Relaxed structures from a DFT study of Cl substituting for Ni at the metastable form of the coincidence interface of NiAl(110) with N-terminated wurtzite AlN(000-1)

They can include metastable forms and reference structures, such as a clean host or a free molecule. Learned potentials proposed many of the starting structures, and made any amorphous part.

A slab (Al98ClN44Ni53, net moment 6.8 μB), relaxed in r2SCAN with the first 38 atoms held:
196
Lattice="0 8.0993 0 -11.4542 0 0 0 0 35.63" pbc="T T F"
N -9.821 0.411 13.834
N -4.625 1.876 13.835
N -7.736 2.589 13.781
N -10.871 3.323 13.76
N -2.55 4.084 13.802
N -5.661 4.83 13.828
N -8.753 5.549 13.825
N -0.423 6.28 13.809
N -3.589 7.029 13.772
N -6.723 7.764 13.758
N -1.492 1.144 13.863
Al -2.197 5.852 14.303
Al -3.248 0.661 14.429
Al -6.376 1.395 14.372
Al -9.485 2.189 14.405
Al -10.5 5.042 14.375
Al -5.342 6.616 14.374
Al -1.157 2.929 14.454
Al -4.289 3.638 14.496
Al -7.391 4.315 14.469
Al -8.442 7.317 14.474
Al -0.1 8.026 14.504
Ni -9.312 3.598 16.742
Ni -6.408 7.71 16.663
Ni -3.569 7.716 16.778
Al -7.868 1.613 16.922
Al -4.984 1.639 16.898
Al -2.144 1.629 16.937
Ni -6.478 3.649 16.888
Ni -0.73 3.635 16.87
Ni -3.63 3.664 16.94
Ni -9.245 7.667 16.92
Al -10.753 1.602 16.951
Al -10.72 5.675 17.004
Al -7.865 5.667 16.959
Al -5.024 5.658 16.972
Al -2.141 5.668 17.018
Ni -0.677 7.699 16.954
N -6.366 1.45 6.545
N -4.283 3.671 6.541
N -10.532 5.139 6.515
N -0.119 8.079 6.5
N -3.243 0.728 6.624
N -9.49 2.199 6.629
N -1.164 2.924 6.631
N -7.407 4.399 6.618
N -2.197 5.879 6.639
N -5.324 6.611 6.552
N -8.446 7.353 6.626
Al -9.89 0.412 6.948
Al -1.443 1.11 6.947
Al -4.662 1.942 6.921
Al -5.611 4.865 6.919
Al -0.391 6.337 6.904
Al -6.646 7.802 6.928
Al -7.696 2.594 6.961
Al -10.859 3.439 6.965
Al -2.588 4.093 6.974
Al -8.842 5.564 6.952
Al -3.63 7.045 6.976
N -9.813 0.405 8.892
N -1.506 1.153 8.892
N -4.601 1.864 8.894
N -7.755 2.628 8.901
N -10.869 3.333 8.909
N -2.522 4.093 8.912
N -5.671 4.809 8.892
N -8.77 5.562 8.896
N -0.459 6.295 8.902
N -3.558 7.034 8.92
N -6.716 7.764 8.903
Al -3.238 0.702 9.441
Al -6.358 1.428 9.38
Al -9.488 2.158 9.433
Al -1.162 2.898 9.439
Al -4.287 3.633 9.395
Al -7.402 4.382 9.434
Al -10.53 5.114 9.389
Al -2.183 5.85 9.442
Al -5.333 6.575 9.38
Al -8.447 7.32 9.431
Al -0.121 8.058 9.394
N -6.363 1.452 11.326
N -9.49 2.177 11.346
N -4.291 3.659 11.337
N -10.521 5.129 11.337
N -5.331 6.599 11.325
N -8.465 7.338 11.349
N -0.123 8.087 11.344
N -3.239 0.724 11.366
N -1.17 2.917 11.353
N -7.407 4.394 11.354
N -2.197 5.866 11.37
Al -6.712 7.788 11.837
Al -9.833 0.425 11.903
Al -1.493 1.164 11.92
Al -4.625 1.907 11.886
Al -7.742 2.629 11.861
Al -10.872 3.365 11.854
Al -2.551 4.099 11.882
Al -5.661 4.844 11.888
Al -8.776 5.579 11.894
Al -0.437 6.321 11.871
Al -3.59 7.057 11.851
Al -10.716 3.633 18.893
Al -7.883 3.631 18.892
Al -5.025 3.645 18.933
Al -2.146 3.645 18.928
Al -10.716 7.69 18.939
Al -7.833 7.693 18.889
Al -5.021 7.704 18.851
Al -2.168 7.701 18.911
Ni -9.284 1.591 18.954
Ni -6.433 1.633 18.95
Ni -3.597 1.637 18.977
Ni -0.717 1.615 18.979
Ni -9.267 5.664 18.989
Ni -6.446 5.654 18.994
Ni -3.607 5.677 18.971
Ni -0.7 5.67 18.975
Ni -9.289 3.64 20.929
Ni -0.704 3.64 20.939
Ni -6.432 7.692 20.922
Ni -3.596 7.698 20.928
Al -10.722 1.617 20.968
Al -7.862 1.616 20.972
Al -5.018 1.618 20.973
Al -2.152 1.619 20.974
Ni -6.445 3.643 20.974
Ni -3.587 3.643 20.978
Al -10.729 5.666 20.973
Al -7.862 5.667 20.987
Al -5.009 5.67 20.983
Al -2.151 5.67 20.974
Ni -9.28 7.691 20.96
Ni -0.713 7.695 20.96
Ni -9.292 1.613 22.991
Ni -6.435 1.624 23
Ni -3.595 1.621 22.986
Ni -0.703 1.613 22.975
Al -10.717 3.641 22.98
Al -7.873 3.64 22.997
Al -5.021 3.642 23.009
Al -2.142 3.643 22.988
Ni -9.299 5.674 22.979
Ni -6.433 5.66 22.994
Ni -3.581 5.661 23.002
Ni -0.711 5.671 22.987
Al -10.719 7.693 22.988
Al -7.856 7.695 22.992
Al -5.021 7.692 22.99
Al -2.156 7.691 22.982
Al -10.705 1.616 25.005
Al -7.865 1.616 25.003
Al -5.034 1.617 25.034
Al -2.144 1.616 24.955
Ni -3.61 3.642 25.038
Ni -0.685 3.636 25.005
Al -10.738 5.666 24.985
Al -7.864 5.667 24.977
Al -5.012 5.668 25.018
Al -2.143 5.667 25.003
Ni -3.613 7.693 25.026
Ni -0.69 7.695 25.007
Ni -9.273 3.642 25.055
Ni -6.464 3.645 25.082
Ni -9.269 7.689 25.058
Ni -6.46 7.69 25.069
Ni -3.537 1.619 26.949
Ni -0.72 1.614 26.937
Ni -9.299 5.666 26.903
Ni -9.25 1.615 26.998
Ni -6.493 1.618 27.026
Al -2.126 3.647 26.972
Ni -6.436 5.664 26.964
Ni -3.588 5.662 27.032
Ni -0.69 5.668 27.022
Al -2.132 7.685 26.969
Al -10.674 3.634 27.079
Al -5.07 3.631 27.134
Al -10.673 7.697 27.08
Al -5.068 7.7 27.126
Al -7.881 3.667 27.242
Al -7.877 7.665 27.239
Al -10.804 1.616 28.943
Ni -3.459 3.647 28.899
Ni -0.759 3.653 28.892
Ni -8.043 5.67 28.881
Ni -3.46 7.683 28.895
Ni -0.761 7.679 28.89
Al -4.88 1.613 28.97
Al -10.606 5.664 29.003
Al -4.991 5.672 29.059
Al -2.111 1.616 29.156
Al -2.11 5.666 29.172
Cl -6.63 5.666 30.602

A slab (Al98ClN44Ni53, net moment 6.8 μB), relaxed in r2SCAN with the first 38 atoms held:
196
Lattice="0 8.0993 0 -11.4542 0 0 0 0 35.63" pbc="T T F"
N -9.821 0.411 13.834
N -4.625 1.876 13.835
N -7.736 2.589 13.781
N -10.871 3.323 13.76
N -2.55 4.084 13.802
N -5.661 4.83 13.828
N -8.753 5.549 13.825
N -0.423 6.28 13.809
N -3.589 7.029 13.772
N -6.723 7.764 13.758
N -1.492 1.144 13.863
Al -2.197 5.852 14.303
Al -3.248 0.661 14.429
Al -6.376 1.395 14.372
Al -9.485 2.189 14.405
Al -10.5 5.042 14.375
Al -5.342 6.616 14.374
Al -1.157 2.929 14.454
Al -4.289 3.638 14.496
Al -7.391 4.315 14.469
Al -8.442 7.317 14.474
Al -0.1 8.026 14.504
Ni -9.312 3.598 16.742
Ni -6.408 7.71 16.663
Ni -3.569 7.716 16.778
Al -7.868 1.613 16.922
Al -4.984 1.639 16.898
Al -2.144 1.629 16.937
Ni -6.478 3.649 16.888
Ni -0.73 3.635 16.87
Ni -3.63 3.664 16.94
Ni -9.245 7.667 16.92
Al -10.753 1.602 16.951
Al -10.72 5.675 17.004
Al -7.865 5.667 16.959
Al -5.024 5.658 16.972
Al -2.141 5.668 17.018
Ni -0.677 7.699 16.954
N -6.367 1.45 6.546
N -4.283 3.671 6.541
N -10.532 5.139 6.515
N -0.119 8.079 6.501
N -3.243 0.728 6.624
N -9.49 2.199 6.629
N -1.165 2.924 6.631
N -7.408 4.399 6.618
N -2.197 5.879 6.64
N -5.324 6.611 6.552
N -8.446 7.353 6.626
Al -9.89 0.412 6.948
Al -1.443 1.11 6.947
Al -4.662 1.942 6.921
Al -5.611 4.864 6.919
Al -0.391 6.337 6.904
Al -6.646 7.802 6.928
Al -7.696 2.594 6.961
Al -10.859 3.44 6.965
Al -2.588 4.093 6.974
Al -8.842 5.564 6.952
Al -3.629 7.045 6.976
N -9.813 0.405 8.892
N -1.506 1.153 8.892
N -4.601 1.864 8.895
N -7.755 2.628 8.901
N -10.869 3.333 8.91
N -2.522 4.093 8.912
N -5.671 4.809 8.892
N -8.77 5.562 8.895
N -0.459 6.295 8.902
N -3.558 7.034 8.92
N -6.716 7.764 8.903
Al -3.238 0.702 9.441
Al -6.358 1.428 9.38
Al -9.488 2.158 9.433
Al -1.162 2.898 9.439
Al -4.287 3.633 9.395
Al -7.402 4.382 9.434
Al -10.53 5.114 9.389
Al -2.183 5.85 9.442
Al -5.333 6.575 9.38
Al -8.447 7.32 9.43
Al -0.121 8.058 9.394
N -6.363 1.452 11.326
N -9.49 2.178 11.346
N -4.291 3.659 11.337
N -10.521 5.129 11.338
N -5.331 6.599 11.326
N -8.465 7.338 11.348
N -0.123 8.087 11.344
N -3.239 0.724 11.365
N -1.17 2.917 11.353
N -7.407 4.394 11.354
N -2.197 5.866 11.37
Al -6.712 7.788 11.837
Al -9.833 0.425 11.903
Al -1.494 1.164 11.92
Al -4.625 1.907 11.886
Al -7.742 2.629 11.862
Al -10.872 3.365 11.854
Al -2.551 4.099 11.882
Al -5.661 4.844 11.888
Al -8.776 5.579 11.894
Al -0.437 6.321 11.871
Al -3.59 7.057 11.851
Al -5.02 7.704 18.85
Ni -6.433 1.633 18.947
Al -10.714 3.632 18.895
Al -7.884 3.631 18.892
Al -5.027 3.644 18.931
Al -2.144 3.646 18.928
Al -10.716 7.69 18.938
Al -7.833 7.692 18.886
Al -2.168 7.701 18.912
Ni -9.284 1.59 18.951
Ni -3.597 1.637 18.979
Ni -0.718 1.615 18.979
Ni -9.266 5.664 18.989
Ni -6.447 5.653 18.995
Ni -3.608 5.676 18.972
Ni -0.698 5.669 18.975
Ni -9.286 3.639 20.938
Ni -0.699 3.643 20.939
Ni -6.435 7.694 20.914
Ni -3.597 7.698 20.932
Al -10.72 1.618 20.965
Al -7.863 1.616 20.967
Al -5.019 1.619 20.972
Al -2.151 1.62 20.974
Ni -6.45 3.643 20.974
Ni -3.59 3.646 20.97
Al -10.719 5.665 20.977
Al -7.864 5.667 20.993
Al -5.017 5.671 20.984
Al -2.15 5.671 20.973
Ni -9.277 7.691 20.954
Ni -0.711 7.694 20.96
Ni -9.288 1.611 22.988
Ni -6.443 1.627 22.991
Ni -3.596 1.624 22.99
Ni -0.698 1.616 22.978
Al -10.708 3.644 22.987
Al -7.878 3.642 23.005
Al -5.032 3.643 23.008
Al -2.136 3.644 22.975
Ni -9.288 5.68 23.009
Ni -6.442 5.659 23.011
Ni -3.595 5.661 22.991
Ni -0.699 5.673 22.98
Al -10.716 7.694 22.978
Al -7.853 7.695 22.989
Al -5.024 7.693 22.985
Al -2.156 7.693 22.978
Al -10.708 1.622 24.994
Al -7.861 1.612 25.015
Al -5.039 1.623 25.026
Al -2.145 1.616 24.957
Ni -3.596 3.642 25
Ni -0.676 3.641 25.003
Al -10.713 5.665 25
Al -7.86 5.676 25.026
Al -5.035 5.666 25.032
Al -2.145 5.672 24.959
Ni -9.28 7.691 25.041
Ni -3.619 7.696 25.023
Ni -0.674 7.695 24.998
Ni -9.257 3.645 25.086
Ni -6.5 3.645 25.09
Ni -6.449 7.693 25.055
Ni -0.716 1.617 26.933
Ni -0.718 5.673 26.938
Ni -9.286 1.618 26.966
Ni -6.489 1.645 27.032
Ni -3.554 1.591 26.961
Al -5.01 3.643 27.016
Al -2.153 3.644 26.959
Ni -6.486 5.642 27.04
Ni -9.288 5.67 26.972
Ni -3.551 5.699 26.962
Al -2.117 7.695 26.955
Al -10.691 3.645 27.089
Al -10.656 7.694 27.103
Al -5.091 7.693 27.125
Al -7.878 7.693 27.18
Al -7.938 3.645 27.491
Al -10.81 1.637 28.945
Ni -3.515 3.644 28.909
Ni -0.826 3.644 28.882
Al -10.81 5.65 28.948
Ni -3.464 7.694 28.881
Ni -0.769 7.695 28.896
Al -4.893 1.577 29.034
Al -4.892 5.712 29.035
Al -2.126 1.617 29.142
Ni -6.049 3.644 29.101
Al -2.126 5.672 29.143
Cl -8.049 3.639 29.994

A slab (Al98ClN44Ni53, net moment 6.8 μB), relaxed in r2SCAN with the first 38 atoms held:
196
Lattice="0 8.0993 0 -11.4542 0 0 0 0 35.63" pbc="T T F"
N -9.821 0.411 13.834
N -4.625 1.876 13.835
N -7.736 2.589 13.781
N -10.871 3.323 13.76
N -2.55 4.084 13.802
N -5.661 4.83 13.828
N -8.753 5.549 13.825
N -0.423 6.28 13.809
N -3.589 7.029 13.772
N -6.723 7.764 13.758
N -1.492 1.144 13.863
Al -2.197 5.852 14.303
Al -3.248 0.661 14.429
Al -6.376 1.395 14.372
Al -9.485 2.189 14.405
Al -10.5 5.042 14.375
Al -5.342 6.616 14.374
Al -1.157 2.929 14.454
Al -4.289 3.638 14.496
Al -7.391 4.315 14.469
Al -8.442 7.317 14.474
Al -0.1 8.026 14.504
Ni -9.312 3.598 16.742
Ni -6.408 7.71 16.663
Ni -3.569 7.716 16.778
Al -7.868 1.613 16.922
Al -4.984 1.639 16.898
Al -2.144 1.629 16.937
Ni -6.478 3.649 16.888
Ni -0.73 3.635 16.87
Ni -3.63 3.664 16.94
Ni -9.245 7.667 16.92
Al -10.753 1.602 16.951
Al -10.72 5.675 17.004
Al -7.865 5.667 16.959
Al -5.024 5.658 16.972
Al -2.141 5.668 17.018
Ni -0.677 7.699 16.954
N -6.366 1.45 6.546
N -4.283 3.671 6.541
N -10.532 5.139 6.515
N -0.119 8.079 6.5
N -3.243 0.728 6.624
N -9.49 2.199 6.629
N -1.164 2.924 6.631
N -7.407 4.399 6.618
N -2.197 5.879 6.64
N -5.324 6.611 6.551
N -8.446 7.353 6.626
Al -9.89 0.412 6.948
Al -1.443 1.111 6.947
Al -4.662 1.942 6.921
Al -5.611 4.864 6.918
Al -0.391 6.337 6.904
Al -6.646 7.802 6.928
Al -7.696 2.594 6.962
Al -10.859 3.439 6.965
Al -2.588 4.093 6.974
Al -8.842 5.564 6.952
Al -3.63 7.045 6.976
N -9.813 0.405 8.892
N -1.506 1.153 8.892
N -4.601 1.864 8.894
N -7.754 2.628 8.901
N -10.869 3.333 8.909
N -2.522 4.093 8.911
N -5.671 4.809 8.892
N -8.77 5.562 8.896
N -0.459 6.295 8.902
N -3.558 7.034 8.92
N -6.716 7.764 8.903
Al -3.238 0.702 9.441
Al -6.358 1.428 9.38
Al -9.488 2.158 9.433
Al -1.162 2.898 9.439
Al -4.287 3.633 9.395
Al -7.402 4.382 9.434
Al -10.53 5.114 9.389
Al -2.183 5.85 9.442
Al -5.333 6.575 9.38
Al -8.447 7.32 9.431
Al -0.121 8.058 9.394
N -6.363 1.452 11.326
N -9.49 2.177 11.346
N -4.291 3.659 11.337
N -10.521 5.129 11.338
N -5.331 6.599 11.325
N -8.465 7.338 11.348
N -0.123 8.087 11.344
N -3.239 0.723 11.365
N -1.17 2.917 11.353
N -7.407 4.394 11.354
N -2.197 5.866 11.37
Al -6.712 7.788 11.837
Al -9.833 0.425 11.902
Al -1.493 1.164 11.92
Al -4.625 1.907 11.886
Al -7.742 2.629 11.862
Al -10.872 3.365 11.854
Al -2.551 4.099 11.882
Al -5.661 4.844 11.888
Al -8.776 5.579 11.894
Al -0.437 6.321 11.871
Al -3.59 7.057 11.851
Al -10.718 3.632 18.894
Al -7.884 3.631 18.893
Al -5.023 3.645 18.934
Al -2.145 3.646 18.929
Al -10.714 7.69 18.937
Al -7.832 7.692 18.891
Al -5.024 7.705 18.851
Al -2.171 7.701 18.908
Ni -9.284 1.591 18.953
Ni -6.432 1.635 18.952
Ni -3.597 1.638 18.98
Ni -0.72 1.613 18.979
Ni -9.268 5.661 18.991
Ni -6.446 5.652 18.997
Ni -3.608 5.677 18.967
Ni -0.7 5.671 18.974
Ni -9.295 3.64 20.933
Ni -0.708 3.64 20.949
Ni -6.429 7.695 20.928
Ni -3.601 7.7 20.923
Ni -0.717 7.693 20.947
Al -10.727 1.618 20.966
Al -7.861 1.617 20.967
Al -5.014 1.621 20.979
Al -2.154 1.621 20.975
Ni -6.441 3.645 20.971
Ni -3.584 3.647 20.982
Al -10.728 5.665 20.975
Al -7.864 5.669 20.988
Al -5.009 5.673 20.985
Al -2.152 5.671 20.968
Ni -9.279 7.692 20.963
Ni -9.294 1.627 22.975
Ni -6.438 1.638 22.995
Ni -3.587 1.625 23.004
Ni -0.712 1.61 22.981
Al -10.735 3.647 22.993
Al -7.883 3.646 22.986
Al -5.008 3.645 23.01
Al -2.126 3.646 22.995
Ni -9.3 5.68 22.991
Ni -6.435 5.654 22.996
Ni -3.574 5.664 22.998
Ni -0.719 5.687 22.98
Al -10.717 7.7 22.974
Al -7.849 7.699 22.995
Al -5.027 7.696 22.995
Al -2.166 7.698 22.966
Al -10.726 1.628 24.987
Al -7.872 1.616 25.008
Al -5.038 1.617 25.027
Al -2.122 1.624 25.009
Ni -9.292 3.643 25.043
Ni -6.482 3.645 25.033
Ni -3.538 3.638 25.027
Al -10.744 5.663 24.983
Al -7.872 5.668 25.001
Al -5.007 5.671 25.002
Al -2.126 5.669 25.02
Ni -9.265 7.688 25.03
Ni -3.6 7.703 25.006
Ni -0.707 7.709 24.96
Ni -0.702 3.646 25.073
Ni -6.475 7.692 25.107
Ni -9.351 5.642 26.94
Al -10.732 7.701 26.936
Ni -9.316 1.608 26.965
Ni -6.518 1.633 27.049
Ni -3.559 1.618 26.965
Al -4.993 3.632 26.964
Ni -6.432 5.649 26.967
Ni -3.575 5.666 26.993
Al -2.144 7.689 26.952
Ni -0.637 1.616 27.074
Al -10.714 3.637 27.105
Al -2.08 3.643 27.134
Ni -0.645 5.672 27.068
Al -5.064 7.705 27.102
Al -7.926 3.638 27.19
Al -7.917 7.665 27.26
Ni -7.911 5.566 28.85
Ni -6.244 3.676 28.885
Ni -3.618 3.652 28.919
Ni -3.519 7.679 28.888
Ni -0.794 7.655 28.881
Al -10.605 1.289 29.031
Al -4.972 1.604 29.037
Al -2.186 1.596 29.072
Al -5.055 5.721 29.063
Al -2.181 5.654 29.079
Al -10.357 6.168 29.054
Cl -9.98 2.352 30.766
